Relaxed structures: P-62m CaAgAs(0001) on Pbcn MgTe2O5(010)

2 cells of CaAgAs(0001) on 2 of MgTe2O5(010), with [11-20] along [100]; the film is strained by +0.5% and −4.5% in the plane and +1.6% along its normal. The learned potential PET-MAD placed the film on the substrate, for up to three pairs of terminations. DFT then relaxed up to 6 Å on each side of the interface, with the rest of the substrate held and the rest of the film rigid, and the same atoms of each slab alone.

The interface (36 Ag, 36 As, 36 Ca, 16 Mg, 80 O and 32 Te atoms), relaxed in r2SCAN+rVV10:
236
Lattice="0 7.2171 0 -11.8787 0 0 0 0 61.44" pbc="T T F"
O -11.806 1.145 6.895
O -5.866 1.145 6.895
O -10.397 3.613 6.946
O -4.457 3.613 6.946
O -8.987 6.09 6.899
O -3.048 6.09 6.899
Mg -7.425 0.007 7.25
Mg -1.486 0.007 7.25
Te -11.842 2.694 7.912
Te -5.902 2.694 7.912
Te -8.953 4.534 7.905
Te -3.013 4.534 7.905
O -7.969 1.411 8.519
O -2.03 1.411 8.519
O -6.882 5.818 8.514
O -0.942 5.818 8.514
O -10.826 2.221 9.445
O -4.887 2.221 9.445
O -9.966 4.995 9.445
O -4.027 4.995 9.445
Te -8.934 0.961 10.061
Te -2.995 0.961 10.061
Te -11.852 6.255 10.058
Te -5.912 6.255 10.058
O -7.421 0.005 10.987
O -1.482 0.005 10.987
O -8.643 2.546 10.998
O -2.704 2.546 10.998
O -6.207 4.669 10.994
O -0.268 4.669 10.994
Mg -10.395 3.606 11.052
Mg -4.455 3.606 11.052
O -10.394 0 12.338
O -4.455 0 12.338
Mg -7.424 3.609 12.285
Mg -1.485 3.609 12.285
O -11.584 2.534 12.385
O -5.644 2.534 12.385
O -9.204 4.683 12.385
O -3.265 4.683 12.385
Te -11.844 0.96 13.328
Te -5.905 0.96 13.328
Te -8.944 6.257 13.328
Te -3.004 6.257 13.328
O -7.819 2.232 13.853
O -1.88 2.232 13.853
O -7.029 4.985 13.853
O -1.09 4.985 13.853
O -10.789 1.376 14.815
O -4.85 1.376 14.815
O -9.999 5.841 14.815
O -4.059 5.841 14.815
Te -8.874 2.648 15.34
Te -2.935 2.648 15.34
Te -5.974 4.569 15.34
Te -0.035 4.569 15.34
O -8.614 1.075 16.283
O -2.674 1.075 16.283
O -7.424 3.609 16.33
O -1.485 3.609 16.33
O -6.235 6.142 16.283
O -0.295 6.142 16.283
Mg -10.394 0 16.383
Mg -4.455 0 16.383
Mg -7.424 0 17.578
Mg -1.485 0 17.578
O -10.394 3.609 17.631
O -4.455 3.609 17.631
O -11.584 1.075 17.678
O -5.644 1.075 17.678
O -9.204 6.142 17.678
O -3.265 6.142 17.678
Te -11.844 2.648 18.621
Te -5.905 2.648 18.621
Te -8.944 4.569 18.621
Te -3.004 4.569 18.621
O -7.819 1.376 19.146
O -1.88 1.376 19.146
O -7.029 5.841 19.146
O -1.09 5.841 19.146
O -10.789 2.232 20.108
O -4.85 2.232 20.108
O -9.999 4.985 20.108
O -4.059 4.985 20.108
Te -8.874 0.96 20.633
Te -2.935 0.96 20.633
Te -5.974 6.257 20.633
Te -0.035 6.257 20.633
O -7.424 0 21.623
O -1.485 0 21.623
O -8.614 2.534 21.576
O -2.674 2.534 21.576
O -6.235 4.683 21.576
O -0.295 4.683 21.576
Mg -10.394 3.609 21.676
Mg -4.455 3.609 21.676
O -4.63 0 22.947
Mg -7.476 3.69 22.918
Mg -1.421 3.703 22.916
O -9.229 4.719 22.936
O -3.188 4.698 22.866
O -11.571 2.555 22.987
O -5.724 2.594 23.066
O -10.629 7.131 23.05
Te -6.148 0.927 23.802
Te -3.024 6.268 23.84
Te -9.13 6.271 23.94
Te -0.155 1.098 24.045
O -8.091 2.364 24.521
O -1.098 5.297 24.548
O -7.003 5.085 24.551
O -1.421 2.656 24.851
O -4.085 5.651 25.248
O -5.403 1.193 25.492
O -10.854 1.309 25.505
O -9.973 5.641 25.493
Te -5.989 4.324 25.909
Te -3.113 2.49 25.983
Te -8.971 2.638 26.139
O -2.571 0.622 26.158
Te -0.458 4.598 26.184
Mg -4.435 7.098 26.51
Mg -10.352 7.085 26.776
O -8.651 0.938 26.935
O -7.453 3.567 26.963
O -2.178 4.165 26.975
O -5.774 5.751 27.182
O -0.214 6.218 27.157
Ca -6.958 0.326 28.402
Ca -1.6 0.311 28.403
As -4.27 1.803 28.457
Ca -4.127 4.694 28.67
As -0.125 1.785 30.412
Ag -5.745 2.738 30.538
Ag -2.614 2.659 30.503
As -2.143 5.428 30.546
As -8.174 1.789 30.572
Ag -10.095 3.598 30.601
As -6.194 5.435 30.586
Ag -11.54 6.355 30.623
Ag -4.177 7.211 30.644
Ag -8.653 6.342 30.691
Ca -0.72 3.862 32.639
Ca -6.624 0.322 32.712
Ca -1.677 0.301 32.682
Ca -10.107 1.191 32.69
As -4.145 1.866 32.667
Ca -7.634 3.886 32.688
Ca -4.167 4.801 32.684
As -10.129 5.402 32.673
Ag -4.152 0.016 34.85
As -8.12 1.804 34.852
As -0.205 1.81 34.852
Ag -5.614 2.715 34.851
Ag -2.722 2.695 34.852
Ag -10.092 3.625 34.85
As -6.145 5.419 34.852
As -2.181 5.413 34.852
Ag -11.553 6.323 34.851
Ag -8.662 6.303 34.852
Ca -6.658 0.289 37.018
Ca -1.67 0.295 37.017
Ca -10.098 1.193 37.019
As -4.168 1.82 37.017
Ca -7.61 3.904 37.017
Ca -0.718 3.897 37.018
Ca -4.159 4.802 37.019
As -10.107 5.428 37.017
Ag -4.152 0.016 39.182
As -8.12 1.804 39.184
As -0.205 1.81 39.183
Ag -5.614 2.715 39.183
Ag -2.722 2.695 39.183
Ag -10.092 3.625 39.182
As -6.145 5.419 39.183
As -2.181 5.413 39.184
Ag -11.553 6.323 39.183
Ag -8.662 6.303 39.183
Ca -6.658 0.289 41.35
Ca -1.67 0.295 41.348
As -4.168 1.82 41.349
Ca -7.61 3.904 41.348
Ca -0.718 3.897 41.35
As -10.107 5.428 41.349
Ca -10.098 1.193 41.35
Ca -4.159 4.802 41.35
Ag -4.152 0.016 43.514
As -8.12 1.804 43.516
As -0.205 1.81 43.515
Ag -5.614 2.715 43.514
Ag -2.722 2.695 43.515
Ag -10.092 3.625 43.514
As -6.145 5.419 43.515
As -2.181 5.413 43.516
Ag -11.553 6.323 43.514
Ag -8.662 6.303 43.515
Ca -6.658 0.289 45.681
Ca -1.67 0.295 45.68
Ca -10.098 1.193 45.682
As -4.168 1.82 45.681
Ca -7.61 3.904 45.68
Ca -0.718 3.897 45.681
Ca -4.159 4.802 45.682
As -10.107 5.428 45.681
Ag -4.152 0.016 47.845
As -8.12 1.804 47.847
As -0.205 1.81 47.847
Ag -5.614 2.715 47.846
Ag -2.722 2.695 47.847
Ag -10.092 3.625 47.845
As -6.145 5.419 47.847
As -2.181 5.413 47.847
Ag -11.553 6.323 47.846
Ag -8.662 6.303 47.847
Ca -6.667 0.259 50.013
Ca -1.665 0.258 50.014
Ca -10.104 1.218 50.032
As -4.167 1.788 50.015
Ca -7.629 3.915 49.992
Ca -0.7 3.916 49.988
Ca -4.165 4.801 49.974
As -10.105 5.455 49.995
Ag -5.594 2.734 52.044
Ag -2.731 2.73 52.039
Ag -4.162 0.021 52.094
As -6.093 5.429 52.13
As -2.236 5.425 52.126
As -8.065 1.794 52.25
As -0.263 1.794 52.248
Ag -10.104 3.623 52.176
Ag -11.586 6.281 52.158
Ag -8.624 6.275 52.161
Ca -10.104 0.953 54.093
Ca -7.568 4.067 54.062
Ca -0.769 4.067 54.064
As -10.106 5.302 54.494

The strained slab of P-62m CaAgAs(0001) alone (36 Ag, 36 As and 36 Ca atoms), relaxed in r2SCAN+rVV10:
108
Lattice="0 7.2171 0 -11.8787 0 0 0 0 40.32" pbc="T T F"
As -4.191 1.664 7.035
Ca -4.188 4.546 7.404
Ca -6.722 0.424 7.454
Ca -1.659 0.427 7.455
Ag -5.68 2.66 9.338
Ag -2.698 2.661 9.343
As -6.212 5.373 9.252
As -2.162 5.374 9.251
Ag -4.188 7.216 9.315
As -8.195 1.775 9.386
As -0.18 1.777 9.384
Ag -10.127 3.564 9.478
Ag -11.583 6.326 9.508
Ag -8.668 6.322 9.514
Ca -6.64 0.289 11.515
Ca -1.734 0.29 11.511
Ca -10.127 1.159 11.533
As -4.19 1.833 11.51
Ca -7.631 3.843 11.479
Ca -0.744 3.844 11.481
Ca -4.187 4.792 11.459
As -10.129 5.373 11.494
As -8.143 1.78 13.664
As -0.228 1.786 13.663
Ag -5.637 2.691 13.662
Ag -2.745 2.671 13.663
Ag -10.115 3.601 13.662
As -6.168 5.395 13.663
As -2.204 5.389 13.664
Ag -11.576 6.299 13.662
Ag -8.685 6.279 13.663
Ag -4.176 7.21 13.662
Ca -6.681 0.265 15.829
Ca -1.693 0.271 15.828
Ca -10.121 1.169 15.83
As -4.191 1.796 15.829
Ca -7.633 3.88 15.828
Ca -0.741 3.873 15.829
Ca -4.182 4.778 15.83
As -10.13 5.404 15.829
As -8.143 1.78 17.995
As -0.228 1.786 17.995
Ag -5.637 2.691 17.994
Ag -2.745 2.671 17.995
Ag -10.115 3.601 17.993
As -6.168 5.395 17.995
As -2.204 5.389 17.995
Ag -11.576 6.299 17.994
Ag -8.685 6.279 17.995
Ag -4.176 7.21 17.993
Ca -6.681 0.265 20.161
Ca -1.693 0.271 20.16
Ca -10.121 1.169 20.162
As -4.191 1.796 20.16
Ca -7.633 3.88 20.16
Ca -0.741 3.873 20.161
Ca -4.182 4.778 20.162
As -10.13 5.404 20.16
As -8.143 1.78 22.327
As -0.228 1.786 22.327
Ag -5.637 2.691 22.326
Ag -2.745 2.671 22.326
Ag -10.115 3.601 22.325
As -6.168 5.395 22.327
As -2.204 5.389 22.327
Ag -11.576 6.299 22.326
Ag -8.685 6.279 22.326
Ag -4.176 7.21 22.325
Ca -6.681 0.265 24.493
Ca -1.693 0.271 24.492
Ca -10.121 1.169 24.493
As -4.191 1.796 24.492
Ca -7.633 3.88 24.492
Ca -0.741 3.873 24.493
Ca -4.182 4.778 24.493
As -10.13 5.404 24.492
As -8.143 1.78 26.659
As -0.228 1.786 26.658
Ag -5.637 2.691 26.658
Ag -2.745 2.671 26.658
Ag -10.115 3.601 26.657
As -6.168 5.395 26.658
As -2.204 5.389 26.659
Ag -11.576 6.299 26.658
Ag -8.685 6.279 26.658
Ag -4.176 7.21 26.657
Ca -6.69 0.235 28.825
Ca -1.688 0.234 28.825
Ca -10.127 1.194 28.843
As -4.19 1.764 28.827
Ca -7.652 3.892 28.803
Ca -0.723 3.892 28.799
Ca -4.188 4.777 28.786
As -10.129 5.431 28.807
Ag -5.617 2.711 30.855
Ag -2.754 2.706 30.851
As -6.116 5.406 30.942
As -2.259 5.402 30.938
Ag -4.185 7.214 30.905
Ag -10.127 3.599 30.988
Ag -11.61 6.257 30.97
Ag -8.648 6.251 30.972
As -8.088 1.77 31.061
As -0.286 1.77 31.06
Ca -10.127 0.929 32.904
Ca -7.591 4.043 32.873
Ca -0.792 4.043 32.875
As -10.129 5.278 33.306
